Relaxed structures: Fm-3m ZrC(100) on P4/nmm AgLaOS(001)

8 cells of ZrC(100) on 5 of AgLaOS(001), with [010] along [120]; the film is strained by −3.7% and −3.7% in the plane and +1.4% along its normal. The learned potential PET-MAD placed the film on the substrate, for up to three pairs of terminations. DFT then relaxed up to 6 Å on each side of the interface, with the rest of the substrate held and the rest of the film rigid, and the same atoms of each slab alone.

The interface (20 Ag, 40 C, 20 La, 20 O, 20 S and 40 Zr atoms), relaxed in r2SCAN+rVV10:
160
Lattice="4.0521 8.1043 0 -8.1043 4.0521 0 0 0 43.2" pbc="T T F"
Ag -4.05 4.048 7.099
Ag 0.002 4.048 7.099
Ag -4.05 8.1 7.099
Ag 0.002 8.1 7.099
Ag -4.05 12.152 7.099
S -0.01 2.021 8.303
S -4.062 6.073 8.303
S -0.01 6.073 8.303
S -4.062 10.125 8.303
S -0.01 10.125 8.303
La -6.08 4.052 9.952
La -2.028 4.052 9.952
La 2.024 4.052 9.952
La -2.028 8.104 9.952
La 2.024 8.104 9.952
O -4.053 4.051 11.142
O -0.001 4.051 11.142
O -4.053 8.103 11.142
O -0.001 8.103 11.142
O 4.051 8.103 11.142
O -2.027 2.026 11.168
O -6.079 6.078 11.168
O -2.027 6.078 11.168
O 2.025 6.078 11.168
O -2.027 10.13 11.168
La -4.052 2.026 12.398
La 0 2.026 12.398
La -4.052 6.078 12.398
La 0 6.078 12.398
La -4.052 10.13 12.398
S -6.078 4.052 13.933
S -2.026 4.052 13.933
S 2.026 4.052 13.933
S -2.026 8.104 13.933
S 2.026 8.104 13.933
Ag 0 0 15.671
Ag -2.026 2.026 15.671
Ag -4.052 4.052 15.671
Ag 0 4.052 15.671
Ag -6.078 6.078 15.671
Ag -2.026 6.078 15.671
Ag 2.026 6.078 15.671
Ag -4.052 8.104 15.671
Ag 0 8.104 15.671
Ag -2.026 10.13 15.671
S -4.052 2.026 17.409
S 0 2.026 17.409
S -4.052 6.078 17.409
S 0 6.078 17.409
S -4.052 10.13 17.409
La -6.078 4.052 18.945
La -2.026 4.052 18.945
La 2.026 4.052 18.945
La -2.026 8.104 18.945
La 2.026 8.104 18.945
O -6.101 6.069 20.108
O -2.023 2.029 20.195
O -4.06 4.045 20.154
O -0.017 4.06 20.175
O -2.012 6.095 20.19
O 2.019 6.071 20.161
O -4.021 8.113 20.172
O -0.005 8.098 20.207
O 4.048 8.1 20.168
O -2.015 10.125 20.215
La 0.018 2.026 21.38
La -4.079 6.054 21.354
La 0.019 6.07 21.414
La 0.002 10.114 21.411
La -4.052 10.142 21.466
S -5.999 7.965 22.782
S -6.266 4.216 23.026
S 2.015 7.857 23.046
S -2.268 4.372 23.168
S -1.7 8.882 23.595
Ag -2.303 6.595 24.332
Ag -4.271 3.406 24.426
Ag 1.771 5.685 24.438
Ag -0.251 0.689 24.461
Ag -5.553 6.243 24.492
Zr -1.387 9.137 26.288
C -0.357 1.076 26.642
Zr -2.383 2.073 26.632
C -4.413 3.059 26.624
Zr -6.43 4.088 26.62
C 1.663 5.135 26.627
C -2.387 7.124 26.611
Zr -4.411 8.172 26.638
C -3.406 10.184 26.637
Zr 0.639 3.114 26.685
C -1.353 4.099 26.706
Zr -3.366 5.103 26.693
C -5.411 6.127 26.674
Zr -0.353 6.131 26.705
Zr 2.668 7.162 26.716
C 0.634 8.167 26.663
C -4.406 8.158 28.942
Zr -0.354 1.063 28.999
C -2.389 2.075 28.96
Zr -4.421 3.066 28.964
C 0.662 3.091 28.958
C -6.431 4.098 28.956
Zr -1.374 4.1 29.01
C -3.398 5.114 28.973
Zr 1.674 5.122 29.014
Zr -5.418 6.126 28.985
C -0.358 6.138 28.972
C 2.682 7.146 28.983
Zr -2.376 7.166 28.984
Zr 0.635 8.172 28.985
C -1.377 9.168 29.037
Zr -3.374 10.173 28.971
C -0.357 1.065 31.371
Zr -2.383 2.078 31.371
C -4.409 3.091 31.371
Zr 0.656 3.091 31.371
Zr -6.435 4.104 31.371
C -1.37 4.104 31.371
Zr -3.396 5.117 31.371
C 1.669 5.117 31.371
C -5.422 6.13 31.371
Zr -0.357 6.13 31.371
C -2.383 7.143 31.371
Zr 2.683 7.143 31.371
Zr -4.409 8.156 31.371
C 0.656 8.156 31.371
Zr -1.37 9.169 31.371
C -3.396 10.182 31.371
Zr -0.358 1.066 33.72
Zr -4.41 3.092 33.72
Zr -1.371 4.105 33.72
Zr 1.668 5.118 33.72
Zr -5.423 6.131 33.72
Zr -2.384 7.144 33.72
Zr 0.655 8.157 33.72
Zr -3.397 10.183 33.72
C -2.385 2.077 33.769
C 0.654 3.09 33.769
C -6.437 4.103 33.769
C -3.398 5.116 33.769
C -0.359 6.129 33.769
C 2.68 7.142 33.769
C -4.411 8.155 33.769
C -1.372 9.168 33.769
C -0.357 1.063 36.148
Zr -2.384 2.077 36.059
C -4.409 3.089 36.148
Zr 0.655 3.09 36.059
Zr -6.436 4.103 36.059
C -1.37 4.102 36.148
Zr -3.397 5.117 36.059
C 1.669 5.115 36.148
C -5.422 6.128 36.148
Zr -0.358 6.13 36.059
C -2.383 7.141 36.148
Zr 2.681 7.143 36.059
Zr -4.41 8.156 36.059
C 0.656 8.155 36.148
Zr -1.371 9.169 36.059
C -3.396 10.181 36.148

The strained slab of Fm-3m ZrC(100) alone (40 C and 40 Zr atoms), relaxed in r2SCAN+rVV10:
80
Lattice="4.0521 8.1043 0 -8.1043 4.0521 0 0 0 23.04" pbc="T T F"
C -0.356 1.052 6.748
C -4.408 3.078 6.748
C -1.369 4.091 6.748
C 1.671 5.104 6.748
C -5.421 6.117 6.748
C -2.382 7.13 6.748
C 0.658 8.143 6.748
C -3.395 10.169 6.748
Zr -2.382 2.065 6.82
Zr 0.657 3.078 6.82
Zr -6.434 4.091 6.82
Zr -3.395 5.104 6.82
Zr -0.356 6.117 6.82
Zr 2.683 7.13 6.82
Zr -4.408 8.143 6.82
Zr -1.369 9.156 6.82
C -2.382 2.065 9.105
C 0.657 3.078 9.105
C -6.434 4.091 9.105
C -3.395 5.104 9.105
C -0.356 6.117 9.105
C 2.683 7.13 9.105
C -4.408 8.143 9.105
C -1.369 9.156 9.105
Zr -0.356 1.052 9.154
Zr -4.408 3.078 9.154
Zr -1.369 4.091 9.154
Zr 1.67 5.104 9.154
Zr -5.421 6.117 9.154
Zr -2.382 7.13 9.154
Zr 0.657 8.143 9.154
Zr -3.395 10.169 9.154
C -0.356 1.052 11.52
Zr -2.382 2.065 11.52
C -4.408 3.078 11.52
Zr 0.657 3.078 11.52
Zr -6.434 4.091 11.52
C -1.369 4.091 11.52
Zr -3.395 5.104 11.52
C 1.67 5.104 11.52
C -5.421 6.117 11.52
Zr -0.356 6.117 11.52
C -2.382 7.131 11.52
Zr 2.683 7.13 11.52
Zr -4.408 8.143 11.52
C 0.657 8.143 11.52
Zr -1.369 9.157 11.52
C -3.395 10.17 11.52
Zr -0.357 1.053 13.869
C -2.384 2.064 13.918
Zr -4.409 3.079 13.869
C 0.655 3.077 13.918
C -6.436 4.09 13.918
Zr -1.37 4.092 13.869
C -3.397 5.103 13.918
Zr 1.669 5.105 13.869
Zr -5.422 6.118 13.869
C -0.358 6.116 13.918
Zr -2.383 7.131 13.869
C 2.681 7.129 13.918
C -4.41 8.142 13.918
Zr 0.656 8.144 13.869
C -1.371 9.155 13.918
Zr -3.396 10.17 13.869
Zr -2.383 2.065 16.208
Zr 0.656 3.078 16.208
Zr -6.435 4.091 16.208
Zr -3.396 5.104 16.208
Zr -0.357 6.117 16.208
Zr 2.682 7.13 16.208
Zr -4.409 8.143 16.208
Zr -1.37 9.156 16.208
C -0.356 1.051 16.297
C -4.408 3.077 16.297
C -1.369 4.09 16.297
C 1.67 5.103 16.297
C -5.421 6.116 16.297
C -2.382 7.129 16.297
C 0.657 8.142 16.297
C -3.395 10.168 16.297
